Relaxed structures from a DFT study of these cases:
- Al (Fm-3m)
- pseudomorphic Al on W(100)

They can include metastable forms and reference structures, such as a clean host or a free molecule. Learned potentials proposed many of the starting structures, and made any amorphous part.

Whole layers (AlW10, net moment 0.9 μB), relaxed in r2SCAN+rVV10 with the first 2 atoms held:
11
Lattice="3.1616 0 0 0 3.1616 0 0 0 36.2" pbc="T T F"
W 0 0 2
W 1.581 1.581 3.581
W 0 0 5.157
W 1.581 1.581 6.733
W 0 0 8.314
W 1.581 1.581 9.891
W 0 0 11.483
W 1.581 1.581 13.03
W 0 0 14.64
W 1.581 1.581 16.16
Al 0 0 17.568

Whole layers (AlW10), relaxed in PBEsol with the first 2 atoms held:
11
Lattice="3.1545 0 0 0 3.1545 0 0 0 36.1185" pbc="T T F"
W 0 0 1.996
W 1.577 1.577 3.573
W 0 0 5.141
W 1.577 1.577 6.716
W 0 0 8.293
W 1.577 1.577 9.867
W 0 0 11.455
W 1.577 1.577 13
W 0 0 14.604
W 1.577 1.577 16.119
Al 0 0 17.539

Whole layers (AlW10), relaxed in rev-vdW-DF2 with the first 2 atoms held:
11
Lattice="3.172 0 0 0 3.172 0 0 0 36.3191" pbc="T T F"
W 0 0 2.007
W 1.586 1.586 3.593
W 0 0 5.172
W 1.586 1.586 6.754
W 0 0 8.341
W 1.586 1.586 9.922
W 0 0 11.521
W 1.586 1.586 13.072
W 0 0 14.687
W 1.586 1.586 16.21
Al 0 0 17.639

Whole layers (AlW10), relaxed in RPBE with the first 2 atoms held:
11
Lattice="3.1975 0 0 0 3.1975 0 0 0 36.6112" pbc="T T F"
W 0 0 2.023
W 1.599 1.599 3.621
W 0 0 5.215
W 1.599 1.599 6.809
W 0 0 8.407
W 1.599 1.599 10.003
W 0 0 11.612
W 1.599 1.599 13.177
W 0 0 14.804
W 1.599 1.599 16.34
Al 0 0 17.77

Whole layers (Al2W10, net moment 0.8 μB), relaxed in r2SCAN+rVV10 with the first 2 atoms held:
12
Lattice="3.1616 0 0 0 3.1616 0 0 0 36.2" pbc="T T F"
W 0 0 2
W 1.581 1.581 3.581
W 0 0 5.155
W 1.581 1.581 6.732
W 0 0 8.311
W 1.581 1.581 9.89
W 0 0 11.48
W 1.581 1.581 13.035
W 0 0 14.642
W 1.581 1.581 16.153
Al 0 0 17.616
Al 1.581 1.581 19.259

Whole layers (Al2W10), relaxed in PBEsol with the first 2 atoms held:
12
Lattice="3.1545 0 0 0 3.1545 0 0 0 36.1185" pbc="T T F"
W 0 0 1.996
W 1.577 1.577 3.573
W 0 0 5.14
W 1.577 1.577 6.716
W 0 0 8.291
W 1.577 1.577 9.867
W 0 0 11.454
W 1.577 1.577 13.007
W 0 0 14.606
W 1.577 1.577 16.118
Al 0 0 17.585
Al 1.577 1.577 19.247

Whole layers (Al2W10), relaxed in rev-vdW-DF2 with the first 2 atoms held:
12
Lattice="3.172 0 0 0 3.172 0 0 0 36.3191" pbc="T T F"
W 0 0 2.007
W 1.586 1.586 3.593
W 0 0 5.171
W 1.586 1.586 6.754
W 0 0 8.338
W 1.586 1.586 9.921
W 0 0 11.518
W 1.586 1.586 13.079
W 0 0 14.688
W 1.586 1.586 16.205
Al 0 0 17.685
Al 1.586 1.586 19.381

Whole layers (Al2W10), relaxed in RPBE with the first 2 atoms held:
12
Lattice="3.1975 0 0 0 3.1975 0 0 0 36.6112" pbc="T T F"
W 0 0 2.023
W 1.599 1.599 3.621
W 0 0 5.214
W 1.599 1.599 6.809
W 0 0 8.404
W 1.599 1.599 10.002
W 0 0 11.609
W 1.599 1.599 13.182
W 0 0 14.806
W 1.599 1.599 16.334
Al 0 0 17.826
Al 1.599 1.599 19.516

Whole layers (Al3W10, net moment 0.8 μB), relaxed in r2SCAN+rVV10 with the first 2 atoms held:
13
Lattice="3.1616 0 0 0 3.1616 0 0 0 36.2" pbc="T T F"
W 0 0 2
W 1.581 1.581 3.581
W 0 0 5.155
W 1.581 1.581 6.735
W 0 0 8.313
W 1.581 1.581 9.894
W 0 0 11.484
W 1.581 1.581 13.041
W 0 0 14.65
W 1.581 1.581 16.162
Al 0 0 17.614
Al 1.581 1.581 19.164
Al 0 0 20.771

Whole layers (Al3W10), relaxed in PBEsol with the first 2 atoms held:
13
Lattice="3.1545 0 0 0 3.1545 0 0 0 36.1185" pbc="T T F"
W 0 0 1.995
W 1.577 1.577 3.573
W 0 0 5.138
W 1.577 1.577 6.715
W 0 0 8.289
W 1.577 1.577 9.864
W 0 0 11.45
W 1.577 1.577 13.005
W 0 0 14.605
W 1.577 1.577 16.119
Al 0 0 17.571
Al 1.577 1.577 19.14
Al 0 0 20.778

Whole layers (Al3W10), relaxed in rev-vdW-DF2 with the first 2 atoms held:
13
Lattice="3.172 0 0 0 3.172 0 0 0 36.3191" pbc="T T F"
W 0 0 2.007
W 1.586 1.586 3.593
W 0 0 5.169
W 1.586 1.586 6.753
W 0 0 8.337
W 1.586 1.586 9.919
W 0 0 11.515
W 1.586 1.586 13.077
W 0 0 14.688
W 1.586 1.586 16.209
Al 0 0 17.666
Al 1.586 1.586 19.244
Al 0 0 20.912

Whole layers (Al3W10), relaxed in RPBE with the first 2 atoms held:
13
Lattice="3.1975 0 0 0 3.1975 0 0 0 36.6112" pbc="T T F"
W 0 0 2.023
W 1.599 1.599 3.621
W 0 0 5.212
W 1.599 1.599 6.809
W 0 0 8.403
W 1.599 1.599 10.001
W 0 0 11.607
W 1.599 1.599 13.182
W 0 0 14.808
W 1.599 1.599 16.338
Al 0 0 17.81
Al 1.599 1.599 19.396
Al 0 0 21.054

Whole layers (AlW10, net moment 1.3 μB), relaxed in r2SCAN+rVV10 with the first 2 atoms held:
11
Lattice="3.1616 0 0 0 3.1616 0 0 0 36.2" pbc="T T F"
W 0 0 2
W 1.581 1.581 3.581
W 0 0 5.15
W 1.581 1.581 6.738
W 0 0 8.304
W 1.581 1.581 9.901
W 0 0 11.452
W 1.581 1.581 13.07
W 0 0 14.589
Al 1.581 1.581 16.011
W 0 0 17.34

Whole layers (AlW10), relaxed in PBEsol with the first 2 atoms held:
11
Lattice="3.1545 0 0 0 3.1545 0 0 0 36.1185" pbc="T T F"
W 0 0 1.996
W 1.577 1.577 3.573
W 0 0 5.134
W 1.577 1.577 6.721
W 0 0 8.284
W 1.577 1.577 9.877
W 0 0 11.424
W 1.577 1.577 13.042
W 0 0 14.557
Al 1.577 1.577 15.987
W 0 0 17.323

Whole layers (AlW10), relaxed in rev-vdW-DF2 with the first 2 atoms held:
11
Lattice="3.172 0 0 0 3.172 0 0 0 36.3191" pbc="T T F"
W 0 0 2.007
W 1.586 1.586 3.593
W 0 0 5.164
W 1.586 1.586 6.76
W 0 0 8.331
W 1.586 1.586 9.933
W 0 0 11.488
W 1.586 1.586 13.115
W 0 0 14.639
Al 1.586 1.586 16.074
W 0 0 17.404

Whole layers (AlW10), relaxed in RPBE with the first 2 atoms held:
11
Lattice="3.1975 0 0 0 3.1975 0 0 0 36.6112" pbc="T T F"
W 0 0 2.023
W 1.599 1.599 3.621
W 0 0 5.209
W 1.599 1.599 6.814
W 0 0 8.399
W 1.599 1.599 10.012
W 0 0 11.581
W 1.599 1.599 13.219
W 0 0 14.758
Al 1.599 1.599 16.199
W 0 0 17.529
